Relaxed structures from a DFT study of a free-standing (11-20) film of 6 cation layers cut from α (corundum, R-3c) Ga2O3; indexed on a 5.0 × 5.0 × 13.4 Å cell, with 4 H2O taken up on each face per 39 Å² cell

They can include metastable forms, forms that only their symmetry keeps from distorting, and reference structures, such as a clean host or a free molecule. Many lattices were held, and may come from another functional. Learned potentials proposed many of the starting structures, and made any amorphous part.

A film (24 Ga, 16 H and 44 O atoms), relaxed in r2SCAN+rVV10:
84
Lattice="5.3259 0 0 0.6492 7.2698 0 0 0 33.2" pbc="T T F"
H 0.468 2.529 7.021
O 4.83 2.582 7.06
H 4.5 1.696 7.332
H 2.62 2.406 8.339
H 0.862 4.812 8.353
H 4.219 7.055 8.409
O 3.585 0.739 8.576
O 2.011 3.094 8.649
H 1.104 0.622 8.707
H 4.779 2.949 8.657
H 2.754 4.53 8.95
O 5.783 5.497 8.901
O 3.123 5.36 9.376
O 0.918 0.669 9.653
O 4.781 2.943 9.659
Ga 4.255 1.032 10.3
Ga 4.635 4.764 10.347
Ga 1.377 2.599 10.357
Ga 1.672 6.113 10.353
O 5.094 6.562 11.111
O 1.184 4.331 11.167
O 2.836 1.815 11.326
O 0.172 1.79 11.826
O 3.87 4.345 12.088
O 2.446 6.54 12.074
Ga 1.638 1.036 12.831
Ga 4.037 2.57 12.823
Ga 1.977 4.671 12.872
Ga 4.346 6.207 12.851
O 3.542 0.704 13.591
O 2.128 2.898 13.6
O 0.494 5.445 13.835
O 3.156 5.443 14.362
O 0.878 0.703 14.572
O 4.789 2.905 14.57
Ga 4.303 1.042 15.328
Ga 1.363 2.565 15.334
Ga 4.633 4.669 15.335
Ga 1.679 6.213 15.34
O 1.203 4.334 16.092
O 5.109 6.547 16.09
O 2.835 1.804 16.319
O 0.172 1.804 16.844
O 3.866 4.334 17.07
O 2.446 6.547 17.072
Ga 1.641 1.043 17.834
Ga 4.027 2.566 17.829
Ga 1.971 4.669 17.827
Ga 4.342 6.213 17.822
O 3.541 0.704 18.59
O 2.126 2.906 18.593
O 0.493 5.444 18.801
O 3.157 5.445 19.327
O 0.879 0.705 19.571
O 4.791 2.899 19.562
Ga 4.302 1.037 20.332
Ga 1.375 2.571 20.34
Ga 4.641 4.672 20.29
Ga 1.684 6.208 20.311
O 1.208 4.346 21.075
O 5.109 6.542 21.089
O 2.835 1.792 21.337
O 0.174 1.817 21.837
O 3.848 4.332 21.996
O 2.433 6.563 22.051
Ga 4.042 2.6 22.806
Ga 1.973 4.765 22.816
Ga 4.336 6.115 22.809
Ga 1.593 1.034 22.863
O 3.581 0.671 23.509
O 2.12 2.944 23.506
O 5.787 5.362 23.786
H 5.417 4.532 24.212
O 3.121 5.499 24.261
H 3.772 0.625 24.455
H 2.119 2.949 24.508
O 4.675 3.1 24.513
O 0.92 0.737 24.585
H 5.282 2.413 24.828
H 3.527 4.813 24.808
H 1.558 7.053 24.751
H 1.821 1.689 25.826
O 2.148 2.574 26.108
H 3.109 2.515 26.179

A film (24 Ga, 16 H and 44 O atoms), relaxed in r2SCAN+rVV10:
84
Lattice="5.3259 0 0 0.6492 7.2698 0 0 0 33.9" pbc="T T F"
H 5.194 1.111 7.016
O 0.83 1.053 7.076
H 1.159 1.939 7.354
H 3.031 1.216 8.354
H 2.086 3.845 8.43
H 5.436 6.086 8.374
O 2.069 2.89 8.594
O 3.639 0.529 8.668
H 0.869 0.679 8.673
H 4.54 3.002 8.725
O 0.517 5.399 8.919
H 3.546 6.365 8.969
O 3.176 5.535 9.396
O 0.869 0.684 9.675
O 4.733 2.957 9.671
Ga 1.397 2.594 10.316
Ga 4.273 1.028 10.376
Ga 4.629 4.781 10.371
Ga 1.664 6.133 10.366
O 1.206 4.333 11.128
O 5.117 6.565 11.185
O 2.815 1.811 11.344
O 5.48 1.835 11.843
O 3.856 4.354 12.092
O 2.431 6.549 12.106
Ga 1.615 1.054 12.84
Ga 4.015 2.589 12.85
Ga 1.957 4.685 12.868
Ga 4.325 6.223 12.89
O 3.526 0.726 13.617
O 2.112 2.919 13.61
O 5.809 5.448 13.852
O 3.148 5.45 14.379
O 0.866 0.718 14.587
O 4.777 2.92 14.59
Ga 4.293 1.057 15.349
Ga 1.353 2.581 15.348
Ga 4.625 4.68 15.358
Ga 1.671 6.224 15.352
O 1.195 4.347 16.111
O 5.1 6.559 16.107
O 2.822 1.819 16.336
O 5.486 1.818 16.861
O 3.858 4.348 17.09
O 2.437 6.559 17.086
Ga 1.629 1.055 17.848
Ga 4.016 2.581 17.847
Ga 1.961 4.683 17.845
Ga 4.333 6.225 17.84
O 3.532 0.716 18.605
O 2.118 2.918 18.609
O 5.81 5.456 18.822
O 3.149 5.458 19.345
O 0.871 0.716 19.585
O 4.783 2.912 19.579
Ga 4.293 1.046 20.345
Ga 4.632 4.685 20.311
Ga 1.677 6.22 20.331
Ga 1.367 2.583 20.354
O 1.202 4.353 21.098
O 5.104 6.555 21.111
O 2.828 1.804 21.352
O 0.168 1.821 21.847
O 3.84 4.342 22.012
O 2.434 6.57 22.065
Ga 4.04 2.606 22.814
Ga 1.98 4.769 22.834
Ga 4.332 6.132 22.836
Ga 1.582 1.038 22.874
O 3.539 0.69 23.545
O 2.126 2.939 23.546
O 5.799 5.387 23.796
H 5.431 4.536 24.206
O 3.132 5.486 24.285
H 3.664 0.664 24.504
H 2.172 2.916 24.536
O 4.713 3.17 24.473
O 0.837 0.702 24.561
H 1.413 7.013 24.684
H 3.559 4.77 24.78
H 5.191 2.438 24.884
H 1.654 1.488 25.731
O 2.234 2.198 26.129
H 1.758 2.554 26.884

A film (24 Ga, 16 H and 44 O atoms), relaxed in r2SCAN+rVV10:
84
Lattice="5.3259 0 0 0.6492 7.2698 0 0 0 33.7" pbc="T T F"
H 5.103 3.941 7.019
O 5.332 3.068 7.352
H 0.916 3.175 7.731
H 2.758 2.31 8.669
H 5.332 6.212 8.776
H 0.853 0.683 8.925
O 3.671 0.652 8.891
O 2.154 3.04 8.913
H 4.845 2.98 8.895
H 3.672 7.207 8.923
H 2.743 4.582 9.174
O 0.492 5.463 9.166
O 3.131 5.385 9.636
O 0.922 0.68 9.89
O 4.823 2.936 9.904
Ga 4.269 1.049 10.613
Ga 1.399 2.615 10.585
Ga 4.641 4.757 10.611
Ga 1.66 6.122 10.614
O 1.19 4.34 11.408
O 5.094 6.567 11.41
O 2.822 1.825 11.599
O 0.163 1.809 12.094
O 3.864 4.35 12.347
O 2.436 6.553 12.331
Ga 1.628 1.049 13.092
Ga 4.027 2.585 13.098
Ga 1.969 4.683 13.127
Ga 4.338 6.219 13.127
O 3.53 0.719 13.864
O 2.118 2.915 13.865
O 0.491 5.451 14.102
O 3.153 5.454 14.623
O 0.871 0.714 14.836
O 4.783 2.918 14.839
Ga 4.298 1.052 15.597
Ga 1.357 2.578 15.597
Ga 4.63 4.68 15.603
Ga 1.676 6.223 15.604
O 1.201 4.345 16.358
O 5.105 6.556 16.359
O 2.828 1.816 16.584
O 0.166 1.816 17.108
O 3.863 4.346 17.335
O 2.442 6.556 17.336
Ga 1.636 1.053 18.095
Ga 4.022 2.579 18.094
Ga 1.966 4.679 18.091
Ga 4.338 6.221 18.091
O 3.536 0.715 18.854
O 2.122 2.917 18.857
O 0.489 5.448 19.071
O 3.15 5.451 19.592
O 0.874 0.717 19.828
O 4.787 2.913 19.828
Ga 4.29 1.048 20.596
Ga 1.363 2.583 20.599
Ga 4.628 4.683 20.568
Ga 1.671 6.219 20.567
O 5.101 6.553 21.347
O 1.203 4.349 21.362
O 2.827 1.824 21.599
O 0.167 1.808 22.094
O 3.87 4.335 22.283
O 2.449 6.562 22.285
Ga 1.589 1.017 23.107
Ga 4.045 2.583 23.081
Ga 1.978 4.78 23.08
Ga 4.322 6.146 23.082
O 3.492 0.697 23.791
O 2.067 2.952 23.803
O 0.507 5.518 24.058
O 3.146 5.44 24.527
H 0.895 6.32 24.52
O 0.835 0.593 24.78
H 3.468 0.652 24.799
H 2.133 2.949 24.768
O 4.647 2.98 24.803
H 5.292 3.699 24.77
H 3.631 4.692 24.919
H 0.231 1.324 25.024
H 2.07 0.458 25.962
O 2.979 0.566 26.342
H 3.856 6.966 26.681
